Relaxed structures: Fm-3m Ag(111) on Fm-3m K2Pt(110)

11 cells of Ag(111) on 2 of K2Pt(110), with [2-31] along [001]; the film is strained by +3.3% and −3.1% in the plane and +0.1% along its normal. The learned potential PET-MAD placed the film on the substrate, for up to three pairs of terminations. DFT then relaxed up to 6 Å on each side of the interface, with the rest of the substrate held and the rest of the film rigid, and the same atoms of each slab alone.

The interface (Ag55K36Pt18), relaxed in r2SCAN+rVV10:
109
Lattice="0 7.4952 0 -10.5998 0 0 0 0 48" pbc="T T F"
K -7.948 1.771 7.394
K -2.648 1.771 7.394
K -7.949 5.721 7.398
K -2.649 5.721 7.398
Pt -5.306 7.491 7.551
Pt -0.006 7.491 7.551
Pt -7.955 3.746 9.973
Pt -2.655 3.746 9.973
K -5.302 1.88 10.073
K -0.002 1.88 10.073
K -5.3 5.613 10.078
K 0 5.613 10.078
Pt -5.3 0 12.685
Pt 0 0 12.685
K -7.95 1.874 12.685
K -2.65 1.874 12.685
K -7.95 5.621 12.685
K -2.65 5.621 12.685
K -5.3 1.874 15.335
K 0 1.874 15.335
Pt -7.95 3.748 15.335
Pt -2.65 3.748 15.335
K -5.3 5.621 15.335
K 0 5.621 15.335
Pt -5.3 0 17.985
Pt 0 0 17.985
K -7.95 1.874 17.985
K -2.65 1.874 17.985
K -7.95 5.621 17.985
K -2.65 5.621 17.985
K -5.3 1.874 20.635
K 0 1.874 20.635
Pt -7.95 3.748 20.635
Pt -2.65 3.748 20.635
K -5.3 5.621 20.635
K 0 5.621 20.635
Pt -5.3 0 23.285
Pt 0 0 23.285
K -7.95 1.874 23.285
K -2.65 1.874 23.285
K -7.95 5.621 23.285
K -2.65 5.621 23.285
Pt -7.943 3.739 25.805
K -5.293 1.867 25.927
Pt -2.642 3.738 25.879
K -10.592 5.621 25.926
K -10.585 1.877 25.96
K -5.3 5.61 25.96
K -2.672 1.801 28.424
K -7.876 1.9 28.358
K -8.004 5.541 28.366
K -2.599 5.65 28.433
Pt -10.436 0.065 29.003
Pt -5.438 7.387 29.012
Ag -5.949 1.69 31.09
Ag -0.209 2.98 31.089
Ag -5.049 4.413 31.095
Ag -9.924 5.715 31.087
Ag -8.927 0.928 31.196
Ag -6.932 6.455 31.193
Ag -1.26 0.289 31.259
Ag -7.94 3.694 31.259
Ag -4.008 7.1 31.261
Ag -3.146 2.382 31.37
Ag -2.134 4.991 31.374
Ag -7.26 0.629 33.524
Ag -6.285 3.334 33.534
Ag -8.228 5.403 33.535
Ag -4.405 1.267 33.597
Ag -1.456 1.995 33.582
Ag -9.2 2.634 33.56
Ag -3.45 4.029 33.634
Ag -0.465 4.698 33.574
Ag -5.357 6.055 33.566
Ag -2.442 6.752 33.603
Ag -10.159 7.413 33.566
Ag -5.646 0.275 35.917
Ag -2.755 0.957 35.917
Ag -10.464 1.638 35.917
Ag -7.573 2.32 35.917
Ag -4.682 3.001 35.917
Ag -1.792 3.682 35.917
Ag -9.5 4.364 35.917
Ag -6.61 5.045 35.917
Ag -3.719 5.727 35.917
Ag -0.828 6.408 35.917
Ag -8.537 7.089 35.917
Ag -1.131 0.579 38.256
Ag -8.84 1.26 38.256
Ag -5.949 1.941 38.256
Ag -3.058 2.623 38.256
Ag -0.167 3.304 38.256
Ag -7.876 3.986 38.256
Ag -4.985 4.667 38.256
Ag -2.095 5.348 38.256
Ag -9.804 6.03 38.256
Ag -6.913 6.711 38.256
Ag -4.022 7.392 38.256
Ag -10.104 0.191 40.615
Ag -7.213 0.872 40.615
Ag -4.323 1.554 40.615
Ag -1.432 2.235 40.615
Ag -9.141 2.917 40.615
Ag -6.25 3.598 40.615
Ag -3.359 4.279 40.615
Ag -0.468 4.961 40.615
Ag -8.177 5.642 40.615
Ag -5.286 6.323 40.615
Ag -2.395 7.005 40.615

The strained slab of Fm-3m Ag(111) alone (Ag55), relaxed in r2SCAN+rVV10:
55
Lattice="0 7.4952 0 -10.5998 0 0 0 0 23.04" pbc="T T F"
Ag -1.181 0.301 6.821
Ag -8.889 0.981 6.822
Ag -5.997 1.662 6.821
Ag -3.108 2.344 6.82
Ag -0.213 3.027 6.821
Ag -7.925 3.707 6.821
Ag -5.035 4.388 6.821
Ag -2.143 5.069 6.822
Ag -9.852 5.752 6.821
Ag -6.961 6.433 6.82
Ag -4.069 7.113 6.821
Ag -7.26 0.596 9.181
Ag -4.369 1.275 9.181
Ag -1.478 1.961 9.178
Ag -9.187 2.64 9.181
Ag -6.297 3.321 9.181
Ag -3.407 4.002 9.18
Ag -0.514 4.685 9.181
Ag -8.223 5.366 9.18
Ag -5.334 6.046 9.18
Ag -2.441 6.728 9.18
Ag -10.152 7.411 9.181
Ag -5.633 0.218 11.522
Ag -2.742 0.899 11.522
Ag -10.451 1.58 11.522
Ag -7.56 2.262 11.522
Ag -4.67 2.943 11.522
Ag -1.779 3.625 11.522
Ag -9.488 4.306 11.522
Ag -6.597 4.987 11.522
Ag -3.706 5.669 11.522
Ag -0.815 6.35 11.522
Ag -8.524 7.032 11.522
Ag -1.118 0.521 13.861
Ag -8.827 1.202 13.861
Ag -5.936 1.884 13.861
Ag -3.045 2.565 13.861
Ag -0.155 3.246 13.861
Ag -7.864 3.928 13.861
Ag -4.973 4.609 13.861
Ag -2.082 5.29 13.861
Ag -9.791 5.972 13.861
Ag -6.9 6.653 13.861
Ag -4.009 7.335 13.861
Ag -10.092 0.133 16.22
Ag -7.201 0.814 16.22
Ag -4.31 1.496 16.22
Ag -1.419 2.177 16.22
Ag -9.128 2.859 16.22
Ag -6.237 3.54 16.22
Ag -3.346 4.221 16.22
Ag -0.455 4.903 16.22
Ag -8.164 5.584 16.22
Ag -5.273 6.266 16.22
Ag -2.383 6.947 16.22
